Relaxed point defects in Cu3OCl (Cmme)

Each is one defect in a periodic cell, named by the atoms that it adds and removes. Nearby atoms may have rearranged, and its site needn't be the most stable one. Unless it was free, the lattice is the bulk crystal's, which may come from another functional.

One O vacancy (Cl16Cu48O15), loosely relaxed in r2SCAN+rVV10:
79
Lattice="11.3552 0 0 0 -11.8091 0 5.6776 -5.9046 -9.6004" pbc="T T T"
Cu 9.889 -16.235 -9.583
Cu 12.807 -16.245 -9.578
Cu 9.926 -13.303 -9.567
Cu 12.781 -13.301 -9.567
Cu 12.803 -10.34 -9.599
Cu 9.923 -7.37 -9.566
Cu 12.779 -7.367 -9.568
Cu 6.877 -16.249 -9.512
Cu 15.82 -16.233 -9.516
Cu 7.073 -10.334 -9.532
Cu 15.657 -10.341 -9.528
O 11.346 -16.246 -8.463
O 11.357 -10.34 -8.462
O 8.489 -13.323 -8.419
O 14.231 -13.329 -8.437
O 8.472 -7.36 -8.434
O 14.221 -7.352 -8.426
O 5.688 -10.342 -8.312
Cu 5.67 -15.025 -7.853
Cu 5.663 -5.674 -7.881
Cu 8.325 -14.95 -7.51
Cu 14.365 -14.943 -7.506
Cu 11.346 -14.672 -7.468
Cu 5.671 -11.993 -7.458
Cu 11.35 -11.924 -7.48
Cu 8.487 -11.724 -7.464
Cu 14.205 -11.728 -7.481
Cu 8.488 -8.955 -7.474
Cu 14.205 -8.951 -7.474
Cu 11.339 -8.759 -7.475
Cu 5.664 -8.69 -7.457
Cu 11.331 -6.009 -7.467
Cu 8.317 -5.734 -7.516
Cu 14.364 -5.729 -7.504
Cl 5.676 -13.636 -6.117
Cl 5.669 -7.039 -6.13
Cl 8.508 -10.333 -5.855
Cl 14.175 -10.341 -5.865
Cl 11.35 -13.29 -5.849
Cl 11.334 -7.383 -5.847
Cl 8.598 -4.439 -5.825
Cl 14.124 -4.425 -5.813
Cl 5.681 -10.315 -3.753
Cl 11.367 -4.427 -3.788
Cl 2.96 -13.223 -3.709
Cl 8.426 -13.247 -3.706
Cl 11.365 -10.327 -3.722
Cl 2.948 -7.409 -3.719
Cl 8.435 -7.418 -3.704
Cl 5.702 -4.414 -3.727
Cu 2.855 -11.861 -2.068
Cu 8.5 -11.877 -2.075
Cu 5.685 -11.664 -2.094
Cu 11.365 -11.651 -2.052
Cu 5.679 -8.967 -2.094
Cu 11.357 -8.999 -2.052
Cu 2.862 -8.773 -2.081
Cu 8.522 -8.781 -2.067
Cu 2.865 -5.991 -2.13
Cu 8.518 -6.001 -2.119
Cu 5.695 -5.795 -2.113
Cu 11.394 -5.768 -2.145
Cu 11.374 -3.087 -2.145
Cu 5.69 -3.039 -2.103
Cu 2.869 -2.837 -2.129
Cu 8.513 -2.848 -2.112
O 11.368 -7.347 -1.187
O 11.342 -1.498 -1.196
O 5.677 -7.371 -1.124
O 2.787 -4.413 -1.138
O 8.583 -4.427 -1.126
O 5.674 -1.453 -1.124
O 2.721 -10.312 -1.05
O 8.619 -10.333 -1.049
Cu 1.421 -7.418 -0.012
Cu 9.955 -7.431 -0.019
Cu 4.239 -4.422 -0.002
Cu 9.934 -1.457 -0.021
Cu 1.398 -1.442 -0.023

One O vacancy (Cl16Cu48O15, charge -2), relaxed in r2SCAN+rVV10:
79
Lattice="11.3552 0 0 0 -11.8091 0 5.6776 -5.9046 -9.6004" pbc="T T T"
Cu 12.749 -13.305 -9.55
Cu 15.559 -13.361 -9.531
Cu 7.139 -13.347 -9.535
Cu 9.927 -13.289 -9.537
Cu 9.945 -10.329 -9.525
Cu 12.83 -10.346 -9.545
Cu 9.946 -7.369 -9.533
Cu 12.767 -7.39 -9.533
Cu 7.146 -7.321 -9.528
Cu 15.57 -7.311 -9.546
Cu 7.084 -10.335 -9.385
Cu 15.686 -10.342 -9.383
O 11.315 -16.24 -8.673
O 14.136 -13.289 -8.35
O 11.395 -10.345 -8.404
O 8.545 -13.235 -8.331
O 14.16 -7.459 -8.344
O 8.557 -7.406 -8.334
O 5.707 -10.352 -8.149
Cu 5.672 -5.628 -8.051
Cu 5.677 -15.027 -8.038
Cu 8.127 -15.063 -7.774
Cu 14.577 -15.106 -7.782
Cu 8.13 -5.576 -7.787
Cu 14.576 -5.627 -7.795
Cu 11.306 -14.761 -7.501
Cu 11.342 -11.99 -7.518
Cu 11.355 -8.7 -7.518
Cu 11.329 -5.913 -7.506
Cu 5.633 -12.043 -7.378
Cu 8.546 -11.671 -7.362
Cu 14.194 -11.732 -7.364
Cu 14.19 -9.024 -7.372
Cu 8.52 -8.962 -7.349
Cu 5.687 -8.67 -7.35
Cl 5.692 -6.906 -6.168
Cl 5.597 -13.775 -6.149
Cl 13.486 -4.464 -6.148
Cl 9.204 -4.412 -6.1
Cl 11.34 -13.34 -5.88
Cl 11.326 -7.339 -5.888
Cl 14.172 -10.369 -5.725
Cl 8.527 -10.323 -5.713
Cl 2.943 -13.458 -3.762
Cl 5.664 -10.325 -3.814
Cl 8.422 -7.207 -3.763
Cl 8.443 -13.405 -3.722
Cl 11.355 -10.331 -3.661
Cl 2.94 -7.23 -3.734
Cl 5.743 -4.414 -3.671
Cl 11.392 -4.414 -3.602
Cu 2.879 -11.971 -2.243
Cu 8.503 -11.935 -2.178
Cu 2.861 -8.676 -2.169
Cu 8.484 -8.673 -2.227
Cu 5.682 -11.652 -2.124
Cu 5.657 -8.981 -2.136
Cu 11.353 -11.645 -1.963
Cu 11.348 -8.997 -1.978
Cu 2.847 -6.022 -1.968
Cu 8.525 -6.018 -1.983
Cu 5.729 -5.763 -2.013
Cu 11.411 -5.761 -1.961
Cu 5.705 -3.073 -2.005
Cu 11.412 -3.117 -1.911
Cu 2.862 -2.79 -1.947
Cu 8.543 -2.787 -1.944
O 2.75 -10.347 -1.383
O 8.544 -10.286 -1.347
O 5.655 -7.404 -1.135
O 11.341 -7.369 -1.061
O 11.368 -1.475 -1.065
O 5.681 -1.425 -1.125
O 2.787 -4.414 -1.01
O 8.644 -4.417 -1.02
Cu 4.187 -10.34 -0.217
Cu 7.102 -10.31 -0.193
Cu 10.018 -10.351 -0.06
Cu 1.313 -10.299 -0.049

One O vacancy (Cl16Cu48O15, charge -1, atomic moments summing to 0.8 μB), loosely relaxed in r2SCAN+rVV10:
79
Lattice="11.3552 0 0 0 -11.8091 0 5.6776 -5.9046 -9.6004" pbc="T T T"
Cu 6.925 -16.218 -9.597
Cu 12.761 -13.297 -9.562
Cu 15.601 -13.345 -9.582
Cu 12.764 -7.388 -9.561
Cu 7.115 -7.325 -9.556
Cu 15.592 -7.316 -9.568
Cu 7.133 -13.335 -9.547
Cu 9.929 -13.284 -9.532
Cu 9.924 -10.333 -9.538
Cu 12.822 -10.344 -9.55
Cu 9.932 -7.378 -9.547
Cu 7.074 -10.334 -9.424
Cu 15.682 -10.339 -9.428
O 11.315 -16.257 -8.593
O 14.187 -13.302 -8.403
O 11.377 -10.352 -8.419
O 8.521 -7.376 -8.369
O 14.178 -7.401 -8.389
O 8.528 -13.268 -8.341
O 5.697 -10.346 -8.193
Cu 5.666 -15.032 -7.961
Cu 5.671 -5.648 -7.979
Cu 8.162 -15.052 -7.708
Cu 14.487 -15.056 -7.693
Cu 8.174 -5.601 -7.709
Cu 14.518 -5.635 -7.717
Cu 11.334 -14.753 -7.478
Cu 11.353 -11.963 -7.481
Cu 11.345 -8.736 -7.489
Cu 11.311 -5.951 -7.475
Cu 5.654 -12.014 -7.379
Cu 8.518 -11.695 -7.369
Cu 14.207 -11.736 -7.41
Cu 14.201 -8.965 -7.404
Cu 8.504 -8.939 -7.384
Cu 5.677 -8.676 -7.376
Cl 5.624 -13.724 -6.137
Cl 5.674 -6.952 -6.148
Cl 13.734 -4.46 -5.996
Cl 8.998 -4.419 -6
Cl 11.367 -13.338 -5.864
Cl 11.339 -7.361 -5.864
Cl 14.186 -10.35 -5.785
Cl 8.504 -10.311 -5.753
Cl 5.669 -10.307 -3.777
Cl 2.954 -13.372 -3.742
Cl 8.447 -13.338 -3.72
Cl 11.353 -10.341 -3.681
Cl 2.95 -7.296 -3.724
Cl 8.431 -7.298 -3.737
Cl 5.74 -4.413 -3.722
Cl 11.371 -4.422 -3.667
Cu 2.872 -11.938 -2.172
Cu 8.485 -8.724 -2.157
Cu 8.492 -11.909 -2.141
Cu 5.682 -11.665 -2.12
Cu 5.663 -8.959 -2.112
Cu 2.877 -8.73 -2.148
Cu 8.514 -5.985 -2.054
Cu 5.71 -5.76 -2.067
Cu 5.702 -3.053 -2.076
Cu 11.348 -11.669 -2.005
Cu 11.35 -8.989 -2.027
Cu 2.863 -6.006 -2.019
Cu 11.409 -5.762 -2.038
Cu 11.404 -3.102 -2.017
Cu 2.869 -2.842 -2.029
Cu 8.53 -2.843 -2.034
O 2.72 -10.341 -1.249
O 8.573 -10.31 -1.213
O 5.657 -7.37 -1.128
O 11.377 -7.362 -1.114
O 11.36 -1.492 -1.11
O 5.666 -1.444 -1.135
O 2.778 -4.419 -1.039
O 8.622 -4.42 -1.044
Cu 4.178 -10.344 -0.121
Cu 7.102 -10.339 -0.109
Cu 10.082 -10.333 -0.006

One O vacancy (Cl16Cu48O15), loosely relaxed in HSE06:
79
Lattice="11.3552 0 0 0 -11.8091 0 5.6776 -5.9046 -9.6004" pbc="T T T"
Cu 9.877 -16.232 -9.583
Cu 12.822 -16.238 -9.579
Cu 9.929 -13.306 -9.571
Cu 12.785 -13.305 -9.574
Cu 9.923 -7.358 -9.576
Cu 12.779 -7.355 -9.573
Cu 6.888 -16.244 -9.477
Cu 15.815 -16.232 -9.473
Cu 7.076 -10.332 -9.535
Cu 15.646 -10.336 -9.527
O 11.349 -16.229 -8.479
O 11.356 -10.324 -8.472
O 8.495 -13.316 -8.423
O 14.226 -13.322 -8.434
O 8.48 -7.341 -8.439
O 14.216 -7.335 -8.429
O 5.687 -10.328 -8.326
Cu 5.678 -14.995 -7.783
Cu 5.671 -5.678 -7.784
Cu 11.365 -11.813 -7.354
Cu 8.392 -5.824 -7.357
Cu 8.401 -14.838 -7.347
Cu 11.362 -14.757 -7.339
Cu 14.318 -14.836 -7.347
Cu 5.686 -11.899 -7.328
Cu 8.509 -11.817 -7.319
Cu 14.213 -11.82 -7.332
Cu 5.68 -8.756 -7.326
Cu 8.504 -8.835 -7.328
Cu 11.352 -8.838 -7.35
Cu 14.209 -8.833 -7.325
Cu 11.347 -5.891 -7.34
Cu 14.312 -5.82 -7.344
Cl 5.681 -13.607 -6.059
Cl 5.673 -7.054 -6.054
Cl 11.365 -13.278 -5.822
Cl 8.513 -10.32 -5.818
Cl 14.196 -10.328 -5.824
Cl 11.351 -7.366 -5.821
Cl 8.531 -4.432 -5.761
Cl 14.196 -4.42 -5.751
Cl 5.672 -10.333 -3.807
Cl 11.357 -10.344 -3.786
Cl 2.938 -7.426 -3.756
Cl 11.368 -4.44 -3.826
Cl 8.413 -13.253 -3.742
Cl 2.943 -13.241 -3.747
Cl 8.42 -7.436 -3.74
Cl 5.692 -4.431 -3.748
Cu 2.845 -5.919 -2.262
Cu 8.51 -5.927 -2.25
Cu 11.367 -5.893 -2.296
Cu 11.358 -2.984 -2.3
Cu 2.849 -2.939 -2.255
Cu 2.829 -11.784 -2.206
Cu 5.672 -11.773 -2.244
Cu 8.509 -11.796 -2.204
Cu 11.35 -11.778 -2.23
Cu 2.834 -8.875 -2.209
Cu 5.67 -8.889 -2.25
Cu 8.521 -8.888 -2.198
Cu 11.352 -8.905 -2.234
Cu 5.68 -5.91 -2.236
Cu 5.678 -2.952 -2.236
Cu 8.506 -2.945 -2.244
O 11.365 -7.374 -1.179
O 11.344 -1.504 -1.183
O 2.709 -10.328 -1.057
O 5.677 -7.401 -1.126
O 2.784 -4.43 -1.143
O 8.58 -4.438 -1.133
O 5.673 -1.458 -1.127
O 8.635 -10.345 -1.049
Cu 1.414 -7.416 0
Cu 9.957 -7.423 -0.004
Cu 4.232 -4.423 -0.007
Cu 7.128 -4.43 -0.003
Cu 1.394 -1.44 -0.007
Cu 9.943 -1.448 -0.003

One O vacancy (Cl16Cu48O15, charge -1, atomic moments summing to 0.8 μB), relaxed in HSE06:
79
Lattice="11.3552 0 0 0 -11.8091 0 5.6776 -5.9046 -9.6004" pbc="T T T"
Cu 12.767 -13.282 -9.565
Cu 9.917 -10.33 -9.551
Cu 12.821 -10.334 -9.56
Cu 9.936 -7.379 -9.555
Cu 12.761 -7.384 -9.567
Cu 6.974 -16.225 -9.518
Cu 15.719 -16.243 -9.525
Cu 7.113 -13.333 -9.514
Cu 9.937 -13.272 -9.545
Cu 15.62 -13.342 -9.54
Cu 7.105 -7.333 -9.52
Cu 15.606 -7.337 -9.532
Cu 7.073 -10.332 -9.425
Cu 15.661 -10.334 -9.43
O 11.328 -16.233 -8.585
O 8.539 -13.257 -8.36
O 14.184 -13.285 -8.403
O 11.372 -10.33 -8.431
O 8.535 -7.378 -8.374
O 14.168 -7.394 -8.394
O 5.688 -10.331 -8.21
Cu 5.668 -15.032 -7.867
Cu 5.672 -5.635 -7.875
Cu 8.216 -15.004 -7.585
Cu 14.447 -14.995 -7.56
Cu 14.469 -5.667 -7.582
Cu 8.232 -5.644 -7.573
Cu 11.342 -14.795 -7.382
Cu 11.332 -5.864 -7.386
Cu 5.674 -11.941 -7.273
Cu 11.364 -11.842 -7.343
Cu 14.19 -11.828 -7.262
Cu 14.185 -8.854 -7.261
Cu 11.361 -8.82 -7.34
Cu 5.683 -8.718 -7.275
Cu 8.535 -11.802 -7.224
Cu 8.531 -8.832 -7.234
Cl 5.648 -13.695 -6.088
Cl 5.678 -6.963 -6.091
Cl 8.916 -4.408 -5.866
Cl 13.839 -4.441 -5.86
Cl 11.368 -13.327 -5.834
Cl 11.356 -7.329 -5.836
Cl 8.517 -10.313 -5.719
Cl 14.19 -10.34 -5.75
Cl 2.942 -13.366 -3.782
Cl 8.427 -13.342 -3.77
Cl 5.664 -10.331 -3.806
Cl 11.349 -10.348 -3.751
Cl 2.945 -7.318 -3.773
Cl 8.422 -7.317 -3.782
Cl 5.715 -4.434 -3.775
Cl 11.376 -4.436 -3.668
Cu 2.837 -11.839 -2.317
Cu 8.499 -11.819 -2.298
Cu 2.84 -8.847 -2.312
Cu 8.5 -8.835 -2.307
Cu 5.667 -11.771 -2.239
Cu 11.349 -11.756 -2.164
Cu 5.659 -8.888 -2.241
Cu 11.354 -8.929 -2.173
Cu 2.843 -5.908 -2.188
Cu 5.69 -5.892 -2.236
Cu 8.532 -5.899 -2.207
Cu 11.379 -5.919 -2.172
Cu 2.843 -2.959 -2.192
Cu 5.688 -2.966 -2.246
Cu 8.536 -2.952 -2.195
Cu 11.374 -2.968 -2.155
O 2.722 -10.345 -1.236
O 8.59 -10.323 -1.214
O 5.666 -7.388 -1.131
O 11.375 -7.417 -1.091
O 2.767 -4.431 -1.052
O 8.616 -4.431 -1.063
O 5.666 -1.47 -1.14
O 11.361 -1.46 -1.084
Cu 4.173 -10.333 -0.093
Cu 7.131 -10.328 -0.085

One O vacancy (Cl16Cu48O15, charge -2), relaxed in HSE06:
79
Lattice="11.3552 0 0 0 -11.8091 0 5.6776 -5.9046 -9.6004" pbc="T T T"
Cu 7.056 -16.219 -9.59
Cu 7.123 -13.334 -9.482
Cu 9.945 -13.268 -9.533
Cu 12.746 -13.286 -9.541
Cu 15.578 -13.349 -9.488
Cu 9.926 -10.331 -9.534
Cu 12.84 -10.337 -9.547
Cu 9.954 -7.379 -9.53
Cu 12.756 -7.395 -9.54
Cu 7.133 -7.325 -9.477
Cu 15.584 -7.326 -9.489
Cu 7.079 -10.333 -9.364
Cu 15.68 -10.337 -9.37
O 11.33 -16.233 -8.665
O 11.387 -10.332 -8.429
O 14.132 -13.262 -8.349
O 8.566 -13.213 -8.333
O 8.573 -7.409 -8.33
O 14.138 -7.44 -8.347
O 5.699 -10.332 -8.14
Cu 5.686 -15.057 -7.953
Cu 5.675 -5.604 -7.957
Cu 14.571 -15.064 -7.668
Cu 8.154 -15.029 -7.668
Cu 8.15 -5.595 -7.665
Cu 14.564 -5.632 -7.675
Cu 11.319 -14.819 -7.392
Cu 11.368 -8.81 -7.352
Cu 11.341 -5.84 -7.396
Cu 11.36 -11.852 -7.35
Cu 5.669 -11.966 -7.244
Cu 8.558 -11.778 -7.184
Cu 14.171 -11.824 -7.205
Cu 14.173 -8.883 -7.208
Cu 8.555 -8.847 -7.184
Cu 5.691 -8.697 -7.244
Cl 5.637 -13.754 -6.107
Cl 5.684 -6.905 -6.113
Cl 9.192 -4.401 -6.003
Cl 13.5 -4.442 -6.044
Cl 11.344 -13.322 -5.838
Cl 11.34 -7.335 -5.842
Cl 8.527 -10.313 -5.655
Cl 14.187 -10.349 -5.682
Cl 2.938 -13.461 -3.817
Cl 8.418 -13.424 -3.788
Cl 5.662 -10.334 -3.827
Cl 2.938 -7.237 -3.794
Cl 8.41 -7.227 -3.818
Cl 5.715 -4.426 -3.765
Cl 11.351 -10.34 -3.701
Cl 11.387 -4.425 -3.586
Cu 2.855 -11.882 -2.41
Cu 8.492 -11.848 -2.376
Cu 2.847 -8.814 -2.384
Cu 8.481 -8.795 -2.399
Cu 5.67 -11.756 -2.236
Cu 5.657 -8.903 -2.243
Cu 5.695 -5.88 -2.219
Cu 8.542 -5.906 -2.165
Cu 5.693 -2.973 -2.217
Cu 11.351 -11.739 -2.1
Cu 11.346 -8.934 -2.102
Cu 2.831 -5.913 -2.138
Cu 11.378 -5.908 -2.092
Cu 11.383 -2.971 -2.062
Cu 2.839 -2.939 -2.132
Cu 8.554 -2.936 -2.132
O 2.766 -10.358 -1.382
O 8.551 -10.312 -1.359
O 5.664 -7.394 -1.138
O 5.674 -1.46 -1.135
O 11.35 -7.413 -1.03
O 2.76 -4.429 -1.008
O 8.651 -4.436 -1.022
O 11.364 -1.448 -1.023
Cu 4.188 -10.339 -0.189
Cu 7.122 -10.325 -0.18
Cu 9.977 -10.348 -0.001
